Relaxed structures from a DFT study of randomly placed interstitial O atoms in Al3Ti (I4/mmm); D022 structure, 12.0 per 100 lattice sites

They can include metastable forms, forms that only their symmetry keeps from distorting, and reference structures, such as a clean host or a free molecule. Many lattices were held, and may come from another functional. Learned potentials proposed many of the starting structures, and made any amorphous part.

A periodic cell (144 Al, 23 O and 48 Ti atoms), relaxed in PBEsol with the lattice free:
215
Lattice="-7.7032 7.7856 -8.7562 3.8647 11.74 8.7997 11.5727 3.897 -8.7687" pbc="T T T"
Al 3.916 11.872 -13.274
Ti 2.011 9.847 -13.172
Ti 5.734 9.785 -13.199
Ti 5.785 13.73 -13.181
Ti 5.76 17.408 -13.21
O 3.841 9.122 -12.427
Al 7.609 9.69 -11.258
Al 2.039 11.782 -11.309
Al 0.07 9.746 -11.208
Al 1.884 7.576 -11.064
Al 5.748 7.612 -10.957
Al -3.826 9.711 -10.961
Al 5.691 11.752 -11.044
Al 7.659 13.644 -10.973
Al 3.887 13.749 -11.035
Al 5.789 15.614 -10.953
Al 1.954 15.602 -10.774
Al 5.828 19.549 -10.758
Al 3.837 9.695 -10.713
O 1.81 11.859 -9.488
O 7.544 9.728 -9.391
O 0.163 9.822 -9.389
Al 9.56 9.772 -8.903
Al 9.613 5.705 -8.83
Al 5.781 5.788 -8.791
Ti 0.063 7.578 -8.846
Ti 7.7 7.657 -8.786
Ti -3.872 7.767 -8.78
Ti 3.733 7.769 -8.819
Al -5.709 9.726 -8.787
Ti -3.782 11.625 -8.8
Ti 3.927 11.695 -8.823
Ti 7.683 11.805 -8.769
Al 5.748 13.654 -8.821
Ti 3.869 15.597 -8.776
Ti 7.717 15.587 -8.768
Al 5.784 17.562 -8.818
Ti 7.753 19.392 -8.78
Al -1.841 9.681 -8.67
Al 5.732 9.719 -8.703
Al 1.901 10 -8.706
Ti -0.164 11.876 -8.719
Al 1.944 13.65 -8.694
Ti -0.015 15.549 -8.692
Al 1.955 17.502 -8.683
Ti 3.888 19.536 -8.699
O 7.732 21.442 -8.17
O 1.78 8.333 -8.004
O -0.754 8.75 -7.409
Al 9.577 7.724 -6.886
Al 5.767 15.637 -6.885
Al 5.752 7.772 -6.805
Al 7.725 9.834 -6.828
Al 9.789 11.71 -6.787
Al 7.766 13.618 -6.824
Al -0.047 13.69 -6.8
Al 0.012 5.693 -6.662
Al 7.687 5.755 -6.729
Al 5.685 11.72 -6.717
Al 3.812 13.622 -6.655
Al 5.757 3.897 -6.594
Al 9.619 3.976 -6.589
Al -3.957 5.798 -6.606
Al 11.59 5.847 -6.643
Al 3.839 5.856 -6.565
Al -5.728 7.861 -6.571
Al -3.821 9.725 -6.568
Al -5.728 11.613 -6.579
Al 1.988 11.644 -6.627
Al -2.011 11.728 -6.588
Al 2.038 15.64 -6.595
Al 9.67 15.579 -6.571
Al 7.766 17.496 -6.647
Al 3.862 17.613 -6.584
Al 5.869 19.364 -6.602
Al -2.006 7.685 -6.537
Al 3.873 9.732 -6.482
Al 11.634 9.749 -6.544
Al -0.019 17.456 -6.532
Al 9.61 19.443 -6.538
Al 7.716 21.568 -6.352
Al 1.886 7.774 -6.282
Al -0.04 10.038 -6.316
O 6.509 7.855 -5.151
O 9.494 7.997 -5.058
O 5.911 15.464 -5.063
O 7.785 9.982 -5.006
O 7.676 13.566 -4.951
O 0.127 13.71 -4.961
O 3.95 21.033 -5.004
Al 0.125 3.798 -4.643
Ti -2.069 5.774 -4.455
Al 3.748 11.6 -4.474
Ti -2.163 13.731 -4.463
Al 7.727 19.276 -4.496
Al 11.38 19.444 -4.458
Ti 5.777 1.958 -4.362
Al 3.868 3.909 -4.364
Ti 1.912 5.809 -4.402
Ti 9.627 5.885 -4.397
Ti 5.753 6.007 -4.425
Al -3.895 7.851 -4.384
Al -0.111 7.887 -4.398
Ti 1.836 9.716 -4.356
Ti 9.88 10.068 -4.447
Al 7.38 11.705 -4.401
Ti 9.821 13.526 -4.425
Ti 2.214 13.79 -4.371
Al 0.195 15.583 -4.427
Ti 9.587 17.393 -4.374
Ti -1.913 17.484 -4.379
Ti 1.95 17.491 -4.38
Ti 5.805 17.551 -4.382
Al 7.641 4.102 -4.338
Al 3.709 7.792 -4.267
Al 11.496 7.827 -4.286
Ti 5.65 9.652 -4.324
Ti -1.984 9.789 -4.327
Al -3.875 11.67 -4.338
Al -0.093 11.844 -4.274
Ti 5.52 13.527 -4.304
Al 7.677 15.481 -4.296
Al 11.57 15.607 -4.344
Al 3.877 19.342 -4.306
Al 0.043 19.46 -4.313
Al 11.851 11.79 -4.155
Al 3.952 15.693 -4.248
Al 7.902 8.053 -4.036
O -0.142 6.161 -3.764
O -1.388 3.935 -3.688
O 9.015 11.752 -3.658
O 1.705 11.872 -3.679
O -1.396 15.417 -3.592
O -0.952 12.894 -2.987
Al 5.768 3.954 -2.253
Al 7.648 5.982 -2.263
Al 0.084 1.836 -2.164
Al 1.932 3.847 -2.211
Al 3.827 5.833 -2.241
Al 11.589 9.798 -2.18
Al 5.752 11.61 -2.182
Al -3.944 13.67 -2.179
Al 7.59 13.683 -2.206
Al 11.588 13.672 -2.187
Al 9.634 15.532 -2.182
Al 1.917 15.559 -2.154
Al 13.53 15.624 -2.191
Al 3.794 17.498 -2.159
Al 7.721 17.482 -2.218
Al 11.558 17.507 -2.193
Al -1.875 19.459 -2.159
Al 1.971 19.517 -2.196
Al 5.691 7.818 -2.1
Al -2.007 7.881 -2.148
Al 1.935 7.861 -2.09
Al -0.042 9.724 -2.128
Al 3.829 9.748 -2.122
Al -2.001 11.632 -2.112
Al 5.736 15.669 -2.105
Al 0.103 17.607 -2.131
Al -1.912 3.779 -1.978
Al 0.045 5.848 -1.986
Al 3.919 13.683 -2.042
Al 7.645 9.658 -1.942
Al 1.935 11.717 -1.852
Al 9.655 11.714 -1.939
Al -1.915 15.69 -1.881
Al 0.115 13.707 -1.755
O 7.458 13.665 -0.367
Al 2.078 5.778 -0.082
Al 5.664 5.916 -0.051
Al 13.573 13.682 -0.122
Ti 0.049 0.077 -0.013
Ti -0.017 3.733 -0.031
Ti 3.811 7.832 0.011
Ti 0.037 7.875 -0.034
Al -1.886 9.784 -0.018
Al 1.956 9.8 0.034
Ti 7.709 11.593 0.017
Ti 3.893 11.726 0.04
Ti 11.568 15.545 0.007
Ti 3.855 15.605 0.038
Al 5.806 17.416 -0.005
Al -1.933 17.604 -0.048
Al 5.746 9.737 0.075
Ti 0.045 11.708 0.085
Al -1.91 13.603 0.088
Ti -0.039 15.638 0.072
Ti 7.748 15.672 0.054
Al 1.885 17.543 0.056
Al 1.978 13.679 0.173
Al 5.709 13.661 0.249
Al 9.615 13.651 0.167
O 0.225 5.777 0.319
Al 1.971 7.87 1.921
Al 11.674 13.658 1.972
Al 3.816 5.808 2.084
Al 5.646 7.82 2.105
Al 0.018 9.815 2.143
Al 3.881 9.861 2.167
Al 9.559 11.636 2.155
Al 1.937 11.725 2.232
Al 5.845 11.709 2.24
Al -0.024 13.625 2.248
Al 1.85 15.609 2.168
Al 5.869 15.58 2.21
Al 3.848 13.65 2.27
Al 7.789 13.655 2.409
O 1.989 7.84 3.765
Ti 1.965 9.936 4.378
Al 3.904 11.763 4.409
Ti 5.834 13.644 4.421
Ti 1.893 13.669 4.407
Al 3.734 7.854 4.472
Al 3.863 9.786 6.453

A periodic cell (144 Al, 23 O and 48 Ti atoms), relaxed in PBEsol with the lattice free:
215
Lattice="13.4324 -1.9936 -4.3959 -1.9334 5.8658 -13.1792 5.7328 13.7293 4.4216" pbc="T T T"
Al 7.527 5.982 -15.314
Al 9.53 3.956 -15.143
Al 11.544 5.938 -15.09
Al 7.787 7.84 -13.532
Al 11.614 3.788 -13.425
Al 15.178 15.66 -13.447
Ti 9.681 5.716 -13.182
Ti 1.838 5.893 -13.205
Ti 5.677 6.008 -13.163
Al 3.665 7.859 -13.22
Al 11.268 7.859 -13.24
Al 7.587 3.861 -13.145
Ti 13.345 5.949 -13.143
Ti 5.709 9.737 -13.147
Ti 13.368 9.723 -13.136
Ti 9.521 9.887 -13.12
Al 7.586 11.727 -13.133
Ti 13.392 13.539 -13.086
Al 11.474 11.64 -12.929
O 13.463 15.869 -12.567
O 9.35 7.753 -12.503
O 7.667 5.596 -12.436
O 6.419 7.848 -12.397
O 13.787 7.815 -12.409
Al 9.805 3.799 -11.243
Al 11.545 1.676 -11.087
Al -0.002 5.788 -11.132
Al 3.819 5.888 -10.999
Al 1.822 7.843 -10.963
Al 3.828 9.746 -11.011
Al 0.015 9.906 -11.019
Al 5.683 11.75 -10.955
Al 15.333 13.625 -10.957
Al 3.825 13.74 -10.976
Al 7.66 13.654 -10.983
Al 5.857 15.591 -10.959
Al 9.547 15.607 -11.031
Al 1.884 3.972 -10.925
Al 11.411 5.972 -10.871
Al 11.465 9.793 -10.902
Al 1.981 11.724 -10.883
Al 9.557 11.729 -10.903
Al 13.461 11.664 -10.899
Al 5.748 3.939 -10.787
Al 13.314 4.138 -10.766
Al 7.627 9.935 -10.831
Al 11.518 13.587 -10.817
Al 11.421 17.742 -10.781
Al 5.742 7.814 -10.726
Al 9.463 7.961 -10.666
Al 13.467 15.554 -10.696
Al 7.712 5.814 -10.61
Al 13.465 7.796 -10.638
O 9.643 3.364 -9.492
Al 13.243 1.938 -9.135
Al 1.82 5.918 -8.906
Al 1.989 9.797 -8.904
Al 13.367 9.81 -8.858
Al 9.525 17.853 -8.866
Al 5.785 1.947 -8.807
Ti 0.071 3.753 -8.821
Ti 3.759 4.011 -8.784
Ti 11.437 4.02 -8.768
Ti 3.761 7.798 -8.785
Ti 7.616 7.865 -8.762
Ti 11.473 7.875 -8.79
Al 5.704 9.782 -8.791
Ti 3.836 11.74 -8.772
Ti 15.38 11.768 -8.793
Al 9.581 13.598 -8.847
Al 5.719 13.745 -8.838
Ti 7.698 15.625 -8.814
Ti 11.472 15.628 -8.789
Ti 3.766 15.703 -8.783
Ti 15.348 15.666 -8.767
Al 5.814 17.562 -8.769
Al 9.609 1.744 -8.693
Ti 7.694 3.909 -8.734
Al 5.706 5.867 -8.703
Al 13.439 5.929 -8.674
Al 9.556 9.85 -8.691
Ti 11.511 11.731 -8.732
Ti 7.639 11.769 -8.749
Al 1.925 13.62 -8.739
Al 13.431 13.649 -8.706
Al 9.543 5.999 -8.63
O -0.074 5.858 -8.205
O 15.1 9.749 -8.177
O 9.574 16.229 -8.119
O 12.697 2.88 -7.643
Al 5.742 11.774 -6.918
Al 1.909 3.901 -6.723
Al 11.466 5.88 -6.673
Al 3.787 9.762 -6.666
Al 7.703 13.737 -6.663
Al 7.633 1.959 -6.616
Al 11.442 1.982 -6.582
Al 3.834 5.875 -6.588
Al 7.617 5.893 -6.555
Al 5.716 7.85 -6.6
Al 9.55 7.828 -6.558
Al 13.322 7.776 -6.554
Al 7.647 9.74 -6.62
Al 11.48 9.786 -6.62
Al 9.524 11.725 -6.567
Al 2.036 11.807 -6.613
Al 13.329 11.784 -6.558
Al 11.432 13.686 -6.571
Al 15.291 13.662 -6.598
Al 3.831 13.773 -6.642
Al 13.326 15.628 -6.632
Al 5.773 15.661 -6.645
Al 3.786 17.621 -6.62
Al 5.758 3.955 -6.532
Al 9.525 3.95 -6.474
Al 13.601 4.018 -6.461
Al 1.993 7.811 -6.526
Al 3.847 1.97 -6.364
Al 15.305 9.759 -6.384
Al 9.611 15.665 -6.422
O 10.065 0.079 -5.232
O 5.777 11.741 -5.09
O 1.667 3.968 -4.808
Al 15.341 7.802 -4.65
Al 15.285 11.7 -4.576
Al 11.727 0.071 -4.466
Ti 1.934 1.847 -4.463
Al 11.478 3.946 -4.491
Al 11.436 7.779 -4.512
Al 11.424 11.679 -4.469
Al 3.908 11.773 -4.455
Ti 17.196 13.539 -4.502
Al 7.72 15.629 -4.546
Al 3.832 15.666 -4.494
Ti 9.559 1.966 -4.374
Ti 5.64 2.085 -4.395
Ti 13.472 2.123 -4.395
Al 7.611 3.93 -4.358
Ti 5.716 5.856 -4.374
Ti 9.458 5.869 -4.376
Ti 13.499 5.868 -4.377
Ti 1.95 6.017 -4.43
Al 3.884 7.824 -4.421
Al 7.624 7.796 -4.391
Ti 5.751 9.693 -4.414
Ti 9.504 9.734 -4.434
Ti 13.398 9.708 -4.406
Ti 2.001 9.764 -4.43
Ti 9.546 13.571 -4.413
Ti 13.349 13.695 -4.361
Ti 5.792 13.802 -4.448
Al 7.622 11.705 -4.329
Al 7.431 0.236 -4.208
Al 3.746 3.964 -4.213
O 11.381 -1.628 -3.789
O 13.526 -0.097 -3.754
O -0.075 2.366 -3.802
O 11.518 5.803 -3.785
O 9.659 15.638 -3.799
O 15.448 5.63 -3.63
Al 15.414 9.883 -2.519
Al 13.303 11.661 -2.47
Al 15.36 13.476 -2.533
Al 11.478 1.956 -2.369
Al 11.349 9.686 -2.39
Al 17.39 11.615 -2.417
Al 5.81 15.553 -2.384
Al 1.966 7.945 -2.295
Al 13.488 7.909 -2.341
Al 3.943 9.791 -2.308
Al 3.829 13.711 -2.286
Al 5.657 0.087 -2.19
Al 3.762 1.979 -2.228
Al 7.558 2.071 -2.229
Al 7.656 5.846 -2.17
Al 3.815 5.934 -2.175
Al 5.79 7.787 -2.242
Al 9.522 7.781 -2.161
Al 7.698 9.784 -2.234
Al 9.635 11.74 -2.187
Al 5.792 11.757 -2.241
Al 7.724 13.622 -2.212
Al 0.058 1.955 -2.06
Al 13.362 3.795 -2.054
Al 9.56 3.919 -2.139
Al 5.684 3.969 -2.136
Al 11.524 13.662 -2.147
Al 1.989 3.959 -1.943
Al 11.593 5.879 -1.904
Al 17.165 7.677 -1.864
Al 15.16 5.779 -1.823
O 13.483 11.137 -0.747
O 13.514 8.476 -0.623
Al 5.792 13.651 -0.315
Al 5.878 9.718 -0.23
Ti 3.85 11.772 -0.176
Al 9.673 9.761 -0.063
Al 1.93 1.971 -0.027
Al 2.009 5.911 0.003
Al 5.77 5.884 0.021
Ti 7.685 7.83 0.017
Ti 11.544 7.788 0.018
Ti 3.947 7.871 -0.031
Ti 7.774 11.7 0.001
Ti 11.581 11.782 0.025
Al 9.611 13.685 0.009
Ti 3.827 3.972 0.073
Ti 15.064 12.12 0.096
Al 13.475 9.84 0.509
O 5.701 11.322 0.644
O 3.438 9.862 0.757
Al 9.598 11.746 2.196
Al 7.663 13.697 2.195
Al 5.861 11.63 2.426
Ti 5.757 13.572 4.285

A periodic cell (144 Al, 23 O and 48 Ti atoms), relaxed in PBEsol with the lattice free:
215
Lattice="-1.9542 -13.4459 -4.3963 13.6898 -1.9349 -4.3575 5.9135 -5.775 13.2042" pbc="T T T"
Ti 11.71 -15.372 -8.717
Al 9.749 -15.384 -6.573
Al 9.785 -11.571 -6.572
Al 11.734 -13.501 -6.523
Al 7.877 -13.436 -6.394
O 12.68 -10.562 -5.616
O 10.73 -8.673 -5.64
O 5.439 -11.437 -4.996
Al 7.898 -15.354 -4.396
Ti 1.973 -13.371 -4.406
Ti 9.853 -13.424 -4.358
Al 11.713 -7.692 -4.361
Al 7.872 -7.602 -4.374
Ti 9.78 -5.702 -4.361
Al 11.75 -15.413 -4.3
Ti 13.665 -13.522 -4.334
Ti 5.911 -13.412 -4.327
Al 11.759 -11.517 -4.312
Ti 9.65 -9.63 -4.257
Ti 6.036 -9.539 -4.32
Ti 13.678 -5.83 -4.331
Al 11.767 -3.886 -4.345
Al 7.913 -11.567 -4.203
Al 3.803 -11.342 -4.21
O 11.75 -9.572 -3.671
Al 5.965 -15.423 -2.509
Al 3.952 -13.377 -2.456
Al 13.678 -3.873 -2.417
Al 11.774 -17.33 -2.297
Al 9.725 -15.352 -2.268
Al 11.74 -13.458 -2.251
Al 0.046 -9.741 -2.252
Al 5.939 -3.89 -2.293
Al 13.666 -15.375 -2.152
Al 0.025 -13.413 -2.232
Al 7.818 -13.444 -2.165
Al 1.971 -7.684 -2.201
Al 3.862 -5.755 -2.206
Al 7.875 -5.83 -2.197
Al 11.707 -5.82 -2.203
Al 9.791 -3.872 -2.154
Al 9.778 -11.58 -2.061
Al 13.708 -11.58 -2.105
Al 1.959 -11.531 -2.135
Al 5.981 -11.455 -2.12
Al 7.864 -9.572 -2.122
Al 5.85 -7.683 -2.148
Al 9.761 -7.675 -2.127
Al 13.766 -7.637 -2.11
Al 7.855 -1.898 -2.127
Al 3.912 -9.635 -2.024
Al 11.753 -9.604 -1.855
O 5.772 -15.663 -0.716
O 4.481 -13.458 -0.727
O 11.174 -17.374 -0.589
O 13.765 -3.87 -0.559
O 5.933 -4.212 -0.459
Al 9.873 -13.582 -0.09
Al 13.689 -13.432 -0.065
Al 1.967 -5.727 -0.052
Ti 7.856 -15.409 0.049
Ti 3.899 -11.551 0.047
Ti 11.744 -11.501 0.041
Ti 15.649 -11.5 0.013
Al 1.926 -9.655 0.019
Al 5.86 -9.637 0.02
Al 9.767 -9.604 0.031
Ti 3.851 -7.728 0.017
Ti 7.829 -7.717 -0.033
Ti 11.751 -7.689 -0.023
Ti 15.573 -7.665 0.027
Ti 0.141 -7.616 0.047
Al 9.778 -5.822 -0.019
Ti 7.948 -3.866 0.009
Ti 11.676 -3.874 0.035
Ti 3.867 -3.848 -0.015
Al 1.957 -1.916 0.023
Al 5.905 -1.823 0.038
Al 9.511 -17.359 0.082
Ti 11.942 -15.612 0.117
Ti 15.631 -15.252 0.074
Ti 3.833 -15.248 0.079
Al 1.846 -13.389 0.103
Ti 7.871 -11.592 0.061
Al 13.709 -9.606 0.054
Al 5.887 -5.967 0.082
Al 13.71 -5.768 0.099
Al 13.961 -17.35 0.328
Al 5.988 -13.44 0.291
O 11.854 -13.609 0.648
Al 3.876 -5.807 1.884
Al 5.849 -3.848 1.922
Al 7.527 -17.274 2.005
Al 1.982 -15.376 1.985
Al 9.766 -11.589 2.02
Al 7.779 -9.599 1.988
Al 11.687 -5.852 1.997
Al 15.612 -13.354 2.148
Al 15.671 -9.579 2.066
Al 7.823 -5.819 2.111
Al 2.01 -3.835 2.126
Al 3.89 -1.869 2.126
Al 9.832 -15.471 2.226
Al 7.851 -13.604 2.242
Al 1.959 -11.512 2.189
Al 3.913 -9.603 2.197
Al 11.753 -9.603 2.203
Al 5.89 -7.772 2.16
Al 1.907 -7.726 2.193
Al 9.771 -7.745 2.167
Al 13.7 -7.695 2.239
Al 15.643 -5.808 2.182
Al 9.87 -3.936 2.179
Al 13.89 -15.4 2.346
Al 5.719 -15.329 2.319
Al 3.905 -13.363 2.281
Al 5.923 -11.517 2.268
Al 13.727 -11.444 2.279
Al 15.715 -17.379 2.378
Al 11.916 -17.162 2.442
Al 11.811 -13.413 2.52
O 3.994 -5.784 3.728
O 13.752 -19.235 3.836
O 7.892 -17.415 3.806
O 2.043 -15.427 3.818
O 9.358 -11.372 3.78
O 5.761 -3.887 3.769
Al 7.863 -7.891 4.195
Al 15.645 -7.835 4.247
Al 15.635 -11.418 4.272
Al 11.763 -7.456 4.252
Ti 9.521 -5.826 4.342
Ti 9.802 -13.461 4.43
Ti 5.861 -13.445 4.449
Ti 17.611 -13.266 4.445
Al 3.894 -11.449 4.365
Ti 5.757 -9.548 4.365
Ti 10.032 -9.502 4.439
Ti 13.502 -9.52 4.445
Ti 6.024 -6.01 4.408
Al 7.657 -3.886 4.449
Ti 2.146 -2.024 4.402
Ti 17.585 -17.408 4.471
Ti 5.768 -17.29 4.468
Ti 9.992 -17.31 4.526
Al 7.814 -15.446 4.518
Al 11.86 -15.309 4.532
Al 15.733 -15.311 4.517
Ti 13.812 -13.398 4.451
Al 7.691 -11.509 4.476
Al 3.886 -7.651 4.452
Ti 13.907 -5.759 4.488
Al 15.641 -19.279 4.616
Ti 13.826 -17.193 4.552
Al 3.845 -15.409 4.565
Al 11.829 -11.541 4.642
Ti 17.611 -5.992 4.551
Al 4.005 -3.995 4.567
Al 11.95 -19.239 4.686
O 15.62 -9.629 5.048
O 7.92 -9.681 5.057
O 11.726 -5.668 5.139
Al 3.883 -13.388 6.275
Al 9.767 -15.298 6.376
Al 17.678 -15.345 6.399
Al 15.709 -6.01 6.411
Al 11.848 -17.258 6.461
Al 7.757 -5.944 6.501
Al 9.797 -19.157 6.633
Al 5.927 -15.404 6.598
Al 7.778 -13.357 6.573
Al 15.67 -13.221 6.555
Al 5.825 -11.448 6.617
Al 3.904 -9.588 6.614
Al 5.822 -7.733 6.644
Al 9.843 -7.639 6.584
Al 3.944 -17.306 6.652
Al 13.752 -15.354 6.692
Al 11.87 -13.442 6.663
Al 13.679 -11.484 6.735
Al 17.714 -11.525 6.689
Al 11.722 -9.591 6.703
Al 13.703 -7.827 6.695
Al 17.735 -7.773 6.704
Al 3.933 -5.802 6.714
Al 5.953 -3.956 6.704
Al 7.889 -17.211 6.812
Al 9.893 -11.658 6.797
Al 7.9 -9.598 6.902
Al 15.729 -9.618 6.902
Al 12.145 -5.768 6.943
O 3.854 -13.402 8.084
O 9.864 -15.195 8.227
Al 10.019 -5.834 8.671
Al 5.884 -17.293 8.846
Al 5.832 -13.382 8.779
Ti 7.87 -11.524 8.791
Al 9.849 -9.607 8.79
Ti 4.028 -7.72 8.828
Ti 7.793 -7.695 8.83
Al 5.848 -5.821 8.801
Ti 7.706 -15.274 8.868
Ti 11.768 -11.543 8.911
Al 13.74 -9.651 8.887
Al 5.923 -9.608 8.857
Ti 15.707 -7.835 8.906
Ti 11.943 -7.667 8.856
Al 9.826 -13.449 8.991
O 9.846 -7.785 9.449
O 8.411 -5.726 9.471
Al 5.947 -11.495 10.963
Al 5.95 -7.698 11.045
Al 7.839 -9.619 11.066
Al 7.878 -5.739 11.237
Al 9.874 -7.699 11.304
